Relaxed structures from a DFT study of iPr-dad adsorbed on Si-terminated CoSi2(111)

They can include metastable forms and reference structures, such as a clean host or a free molecule. Learned potentials proposed many of the starting structures, and made any amorphous part.

A slab (C8Co48H16N2Si96), relaxed in rev-vdW-DF2 with the first 72 atoms held:
170
Lattice="13.1029 0 0 -6.5515 11.3475 0 0 0 27.5" pbc="T T F"
Si 4.368 0 6
Si 10.919 0 6
Si 1.092 1.891 6
Si 7.643 1.891 6
Si -2.184 3.783 6
Si 4.368 3.783 6
Si 1.092 5.674 6
Si 7.643 5.674 6
Si -2.184 7.565 6
Si 4.368 7.565 6
Si -5.46 9.456 6
Si 1.092 9.456 6
Co 2.184 0 6.772
Co 8.735 0 6.772
Co -1.092 1.891 6.772
Co 5.46 1.891 6.772
Co 2.184 3.783 6.772
Co 8.735 3.783 6.772
Co -1.092 5.674 6.772
Co 5.459 5.674 6.772
Co -4.368 7.565 6.772
Co 2.184 7.565 6.772
Co -1.092 9.456 6.772
Co 5.459 9.456 6.772
Si 0 0 7.544
Si 6.551 0 7.544
Si 3.276 1.891 7.544
Si 9.827 1.891 7.544
Si 0 3.783 7.544
Si 6.551 3.783 7.544
Si -3.276 5.674 7.544
Si 3.276 5.674 7.544
Si 0 7.565 7.544
Si 6.551 7.565 7.544
Si -3.276 9.456 7.544
Si 3.276 9.456 7.544
Si 2.184 0 9.088
Si 8.735 0 9.088
Si -1.092 1.891 9.088
Si 5.46 1.891 9.088
Si 2.184 3.783 9.088
Si 8.735 3.783 9.088
Si -1.092 5.674 9.088
Si 5.459 5.674 9.088
Si -4.368 7.565 9.088
Si 2.184 7.565 9.088
Si -1.092 9.456 9.088
Si 5.459 9.456 9.088
Co 0 0 9.861
Co 6.551 0 9.861
Co 3.276 1.891 9.861
Co 9.827 1.891 9.861
Co 0 3.783 9.861
Co 6.551 3.783 9.861
Co -3.276 5.674 9.861
Co 3.276 5.674 9.861
Co 0 7.565 9.861
Co 6.551 7.565 9.861
Co -3.276 9.456 9.861
Co 3.276 9.456 9.861
Si 4.368 0 10.633
Si 10.919 0 10.633
Si 1.092 1.891 10.633
Si 7.643 1.891 10.633
Si -2.184 3.783 10.633
Si 4.368 3.783 10.633
Si 1.092 5.674 10.633
Si 7.643 5.674 10.633
Si -2.184 7.565 10.633
Si 4.368 7.565 10.633
Si -5.46 9.456 10.633
Si 1.092 9.456 10.633
Si 6.53 0.003 12.188
Si 3.277 1.884 12.181
Si 9.804 1.89 12.187
Si 0.009 3.764 12.186
Si 6.546 3.777 12.183
Si 3.285 5.661 12.187
Si 9.828 5.67 12.178
Si 0.002 7.561 12.178
Si 6.563 7.586 12.184
Si -3.27 9.476 12.184
Si 3.275 9.451 12.18
Si 6.549 11.343 12.182
Co -2.182 3.779 12.928
Co 1.093 5.67 12.925
Co 7.641 5.675 12.915
Co -2.184 7.566 12.922
Co 4.375 7.564 12.931
Co 1.091 9.454 12.921
Co 4.358 11.345 12.924
Co 4.356 0.021 13.004
Co 1.102 1.863 12.953
Co 7.613 1.889 12.958
Co 4.376 3.759 12.959
Co -5.446 9.483 12.967
Si 12.002 1.882 13.696
Si 2.184 3.774 13.699
Si 8.731 3.782 13.701
Si -1.087 5.666 13.704
Si 5.464 5.673 13.704
Si -4.364 7.571 13.69
Si 2.186 7.56 13.704
Si -1.093 9.454 13.69
Si 5.459 9.46 13.711
Si 2.171 11.343 13.705
Si 2.187 0.005 13.82
Si 5.458 1.892 13.812
Si -2.18 3.792 15.237
Si 1.085 5.681 15.236
Si 7.657 5.677 15.216
Si -2.161 7.52 15.217
Si 4.366 7.568 15.239
Si 1.103 9.441 15.225
Si 4.351 11.346 15.226
Si 4.356 0.018 15.317
Si 1.064 1.875 15.259
Si 7.623 1.891 15.274
Si 4.358 3.778 15.268
Si -5.448 9.464 15.28
Co 11.989 1.899 15.995
Co 2.168 3.787 15.99
Co 8.752 3.778 16
Co -1.084 5.666 16.018
Co 5.457 5.668 16
Co 2.183 7.568 16.012
Co 8.74 7.554 15.981
Co -1.103 9.445 15.971
Co 5.457 9.454 16.011
Co 2.187 11.344 16.009
Co 2.184 0.026 16.232
Co 5.466 1.91 16.207
Si 13.015 0.022 16.65
Si 6.621 3.853 16.646
Si 9.828 1.887 16.697
Si 3.18 1.962 16.734
Si -0.002 3.78 16.696
Si 3.264 5.687 16.66
Si 9.825 5.673 16.693
Si 6.551 7.547 16.666
Si -0.001 7.572 16.692
Si -3.245 9.36 16.668
Si 3.274 9.456 16.706
Si 0.047 11.28 16.655
N 4.319 1.892 18.139
N -3.74 10.429 18.076
H 4.375 3.967 18.345
H 7.494 9.539 18.338
C 4.58 0.7 18.844
C -2.597 10.861 18.82
C 4.404 3.106 19.032
C -4.817 9.916 19.005
H 0.853 0.554 19.226
H 6.583 2.925 19.215
H -3.859 7.971 19.261
H 2.252 3.179 19.354
H 5.453 0.756 19.5
H -2.151 10.088 19.453
C 5.705 3.179 19.83
C 3.181 3.171 19.943
C -4.349 8.745 19.871
C -5.378 11.054 19.851
H 5.838 4.21 20.188
H 7.874 8.286 20.346
H 6.852 10.698 20.418
H 3.213 4.096 20.539
H 1.926 0.071 20.567
H 3.158 2.316 20.635
H 5.692 2.519 20.71
H -3.667 9.061 20.674

A slab (C8Co48H16N2Si96), relaxed in rev-vdW-DF2 with the first 72 atoms held:
170
Lattice="13.1029 0 0 -6.5515 11.3475 0 0 0 27.5" pbc="T T F"
Si 4.368 0 6
Si 10.919 0 6
Si 1.092 1.891 6
Si 7.643 1.891 6
Si -2.184 3.783 6
Si 4.368 3.783 6
Si 1.092 5.674 6
Si 7.643 5.674 6
Si -2.184 7.565 6
Si 4.368 7.565 6
Si -5.46 9.456 6
Si 1.092 9.456 6
Co 2.184 0 6.772
Co 8.735 0 6.772
Co -1.092 1.891 6.772
Co 5.46 1.891 6.772
Co 2.184 3.783 6.772
Co 8.735 3.783 6.772
Co -1.092 5.674 6.772
Co 5.459 5.674 6.772
Co -4.368 7.565 6.772
Co 2.184 7.565 6.772
Co -1.092 9.456 6.772
Co 5.459 9.456 6.772
Si 0 0 7.544
Si 6.551 0 7.544
Si 3.276 1.891 7.544
Si 9.827 1.891 7.544
Si 0 3.783 7.544
Si 6.551 3.783 7.544
Si -3.276 5.674 7.544
Si 3.276 5.674 7.544
Si 0 7.565 7.544
Si 6.551 7.565 7.544
Si -3.276 9.456 7.544
Si 3.276 9.456 7.544
Si 2.184 0 9.088
Si 8.735 0 9.088
Si -1.092 1.891 9.088
Si 5.46 1.891 9.088
Si 2.184 3.783 9.088
Si 8.735 3.783 9.088
Si -1.092 5.674 9.088
Si 5.459 5.674 9.088
Si -4.368 7.565 9.088
Si 2.184 7.565 9.088
Si -1.092 9.456 9.088
Si 5.459 9.456 9.088
Co 0 0 9.861
Co 6.551 0 9.861
Co 3.276 1.891 9.861
Co 9.827 1.891 9.861
Co 0 3.783 9.861
Co 6.551 3.783 9.861
Co -3.276 5.674 9.861
Co 3.276 5.674 9.861
Co 0 7.565 9.861
Co 6.551 7.565 9.861
Co -3.276 9.456 9.861
Co 3.276 9.456 9.861
Si 4.368 0 10.633
Si 10.919 0 10.633
Si 1.092 1.891 10.633
Si 7.643 1.891 10.633
Si -2.184 3.783 10.633
Si 4.368 3.783 10.633
Si 1.092 5.674 10.633
Si 7.643 5.674 10.633
Si -2.184 7.565 10.633
Si 4.368 7.565 10.633
Si -5.46 9.456 10.633
Si 1.092 9.456 10.633
Si 0 0.003 12.183
Si 3.28 1.898 12.186
Si 9.824 1.892 12.183
Si 0.001 3.782 12.181
Si 6.543 3.788 12.182
Si 3.279 5.672 12.187
Si 9.807 5.672 12.187
Si -0.002 7.563 12.182
Si 6.545 7.559 12.178
Si -3.28 9.45 12.181
Si 3.28 9.445 12.189
Si -0.001 11.343 12.183
Co 10.917 0 12.938
Co 1.095 1.893 12.937
Co 7.639 1.892 12.936
Co -2.184 3.783 12.93
Co 1.091 5.674 12.929
Co -2.188 7.56 12.934
Co 1.095 9.452 12.938
Co 7.641 9.457 12.939
Co -2.188 11.338 12.927
Co 4.366 3.792 12.956
Co 7.622 5.675 12.972
Co 4.37 7.551 12.96
Si 2.185 0.005 13.709
Si -1.091 1.895 13.712
Si 5.458 1.89 13.691
Si 2.182 3.787 13.721
Si 8.729 3.781 13.69
Si -1.097 5.673 13.708
Si 2.184 7.559 13.719
Si 8.726 7.566 13.695
Si 5.462 9.449 13.691
Si -1.093 9.452 13.712
Si 2.184 11.341 13.707
Si 5.456 5.67 13.792
Si 10.92 0.016 15.247
Si 1.091 1.893 15.248
Si -2.174 3.785 15.241
Si 1.064 5.669 15.228
Si -2.171 7.563 15.244
Si -2.185 11.334 15.236
Si 7.648 1.874 15.254
Si 4.369 3.784 15.277
Si 7.611 5.681 15.31
Si 4.387 7.553 15.287
Si -5.446 9.477 15.256
Si 1.087 9.452 15.251
Co 2.192 0.012 16.014
Co -1.087 1.899 16.02
Co 5.456 1.869 15.974
Co 2.174 3.775 16.029
Co 8.738 3.773 15.966
Co -1.093 5.675 16.016
Co -4.359 7.576 15.973
Co 2.178 7.558 16.023
Co -1.09 9.447 16.021
Co 5.467 9.468 15.972
Co 2.189 11.341 16.012
Co 5.435 5.665 16.187
Si 3.193 5.662 16.64
Si 3.274 9.455 16.647
Si 0.006 0.013 16.681
Si 3.287 1.89 16.692
Si 9.832 1.892 16.672
Si 6.557 3.734 16.676
Si -0.006 3.792 16.713
Si 9.828 5.669 16.654
Si -0.002 7.557 16.712
Si -3.268 9.466 16.684
Si 0 11.34 16.681
Si 6.588 7.614 16.763
C 5.485 5.998 18.251
N 6.322 7.194 18.435
N 6.59 3.836 18.534
H 7.61 2.043 18.615
H 4.469 6.19 18.674
H 7.492 9.611 18.946
C 6.084 4.9 19.06
H 4.942 9.541 19.217
C 7.225 2.766 19.355
H 9.103 3.848 19.499
H 5.34 1.71 19.587
H -4.628 8.284 19.619
C 6.327 7.938 19.701
C 7.544 8.855 19.748
H 4.139 8.072 19.825
C 5.026 8.714 19.939
C 6.172 2.067 20.211
C 8.4 3.316 20.157
H 6.147 5.02 20.151
H 6.432 7.194 20.514
H 8.936 2.483 20.633
H 6.625 1.199 20.711
H 7.583 9.391 20.707
H 5.773 2.74 20.986
H 8.066 4.002 20.951
H 5.013 9.133 20.956

A slab (C8Co48H16N2Si96), relaxed in rev-vdW-DF2 with the first 72 atoms held:
170
Lattice="13.1029 0 0 -6.5515 11.3475 0 0 0 27.5" pbc="T T F"
Si 4.368 0 6
Si 10.919 0 6
Si 1.092 1.891 6
Si 7.643 1.891 6
Si -2.184 3.783 6
Si 4.368 3.783 6
Si 1.092 5.674 6
Si 7.643 5.674 6
Si -2.184 7.565 6
Si 4.368 7.565 6
Si -5.46 9.456 6
Si 1.092 9.456 6
Co 2.184 0 6.772
Co 8.735 0 6.772
Co -1.092 1.891 6.772
Co 5.46 1.891 6.772
Co 2.184 3.783 6.772
Co 8.735 3.783 6.772
Co -1.092 5.674 6.772
Co 5.459 5.674 6.772
Co -4.368 7.565 6.772
Co 2.184 7.565 6.772
Co -1.092 9.456 6.772
Co 5.459 9.456 6.772
Si 0 0 7.544
Si 6.551 0 7.544
Si 3.276 1.891 7.544
Si 9.827 1.891 7.544
Si 0 3.783 7.544
Si 6.551 3.783 7.544
Si -3.276 5.674 7.544
Si 3.276 5.674 7.544
Si 0 7.565 7.544
Si 6.551 7.565 7.544
Si -3.276 9.456 7.544
Si 3.276 9.456 7.544
Si 2.184 0 9.088
Si 8.735 0 9.088
Si -1.092 1.891 9.088
Si 5.46 1.891 9.088
Si 2.184 3.783 9.088
Si 8.735 3.783 9.088
Si -1.092 5.674 9.088
Si 5.459 5.674 9.088
Si -4.368 7.565 9.088
Si 2.184 7.565 9.088
Si -1.092 9.456 9.088
Si 5.459 9.456 9.088
Co 0 0 9.861
Co 6.551 0 9.861
Co 3.276 1.891 9.861
Co 9.827 1.891 9.861
Co 0 3.783 9.861
Co 6.551 3.783 9.861
Co -3.276 5.674 9.861
Co 3.276 5.674 9.861
Co 0 7.565 9.861
Co 6.551 7.565 9.861
Co -3.276 9.456 9.861
Co 3.276 9.456 9.861
Si 4.368 0 10.633
Si 10.919 0 10.633
Si 1.092 1.891 10.633
Si 7.643 1.891 10.633
Si -2.184 3.783 10.633
Si 4.368 3.783 10.633
Si 1.092 5.674 10.633
Si 7.643 5.674 10.633
Si -2.184 7.565 10.633
Si 4.368 7.565 10.633
Si -5.46 9.456 10.633
Si 1.092 9.456 10.633
Si 6.554 0.003 12.186
Si 13.098 0.002 12.183
Si 3.276 1.89 12.182
Si 9.818 1.895 12.182
Si -0.018 3.78 12.186
Si 6.554 3.779 12.187
Si 3.277 5.672 12.182
Si 9.82 5.669 12.177
Si -0.002 7.56 12.181
Si 6.555 7.555 12.188
Si -3.277 9.459 12.182
Si 3.274 9.452 12.184
Co 4.369 0 12.94
Co 10.913 0.002 12.938
Co 1.092 1.892 12.931
Co 4.367 3.782 12.93
Co 1.091 5.67 12.934
Co -2.186 7.567 12.939
Co 4.371 7.562 12.94
Co 1.087 9.447 12.932
Co 7.639 9.459 12.937
Co 7.64 1.896 12.954
Co 10.898 3.784 12.969
Co 7.643 5.66 12.956
Si 2.184 0.003 13.715
Si 5.457 1.894 13.723
Si 12.005 1.89 13.692
Si 2.179 3.781 13.708
Si -1.099 5.675 13.685
Si 5.458 5.668 13.721
Si 2.184 7.562 13.715
Si 8.737 7.559 13.685
Si -1.09 9.462 13.715
Si 5.459 9.451 13.71
Si 2.182 11.346 13.697
Si 8.729 3.776 13.782
Si 1.103 1.891 15.243
Si 4.341 3.778 15.229
Si 1.113 5.673 15.243
Si 1.091 9.445 15.243
Si -5.461 9.474 15.247
Si 7.643 1.891 15.274
Si 10.889 3.783 15.302
Si 7.651 5.665 15.277
Si -2.169 7.59 15.254
Si 4.365 7.562 15.255
Si -2.186 11.346 15.252
Si 4.373 11.331 15.257
Co 2.19 0.004 16.024
Co 5.447 1.882 16.03
Co 12.015 1.881 15.971
Co 2.184 3.781 16.015
Co -1.074 5.684 15.958
Co 5.451 5.667 16.027
Co -4.365 7.58 15.962
Co 2.186 7.559 16.024
Co 5.464 9.449 16.016
Co -1.083 9.468 16.023
Co 2.183 11.33 15.983
Co 8.7 3.77 16.169
Si 0.003 3.776 16.65
Si 6.469 3.77 16.642
Si 0.005 -0.001 16.678
Si 6.564 0.002 16.695
Si 3.268 1.899 16.714
Si 9.834 1.854 16.686
Si -3.242 5.713 16.685
Si 3.271 5.666 16.713
Si 0.005 7.57 16.693
Si 6.556 7.565 16.662
Si -3.274 9.46 16.695
Si 3.277 9.451 16.686
C 8.758 4.153 18.237
N 9.625 5.337 18.357
N 9.841 1.981 18.544
H 10.839 0.178 18.644
H 7.754 4.394 18.658
C 9.31 3.04 19.061
H -3.049 7.184 19.128
C 10.456 0.908 19.378
H -0.758 1.971 19.525
C -3.358 6.202 19.537
H 7.64 6.763 19.564
H 2.009 11.219 19.604
H -1.316 5.558 19.919
C 9.392 0.223 20.232
C 11.631 1.453 20.183
H 9.305 3.137 20.157
C 8.413 6.4 20.258
C -2.246 5.73 20.48
H 12.154 0.619 20.672
H 8.053 5.465 20.718
H 3.283 10.701 20.737
H 8.996 0.902 21.003
H 11.299 2.151 20.967
H -2.521 4.793 20.991
H 8.53 7.139 21.063
H -2.053 6.487 21.256
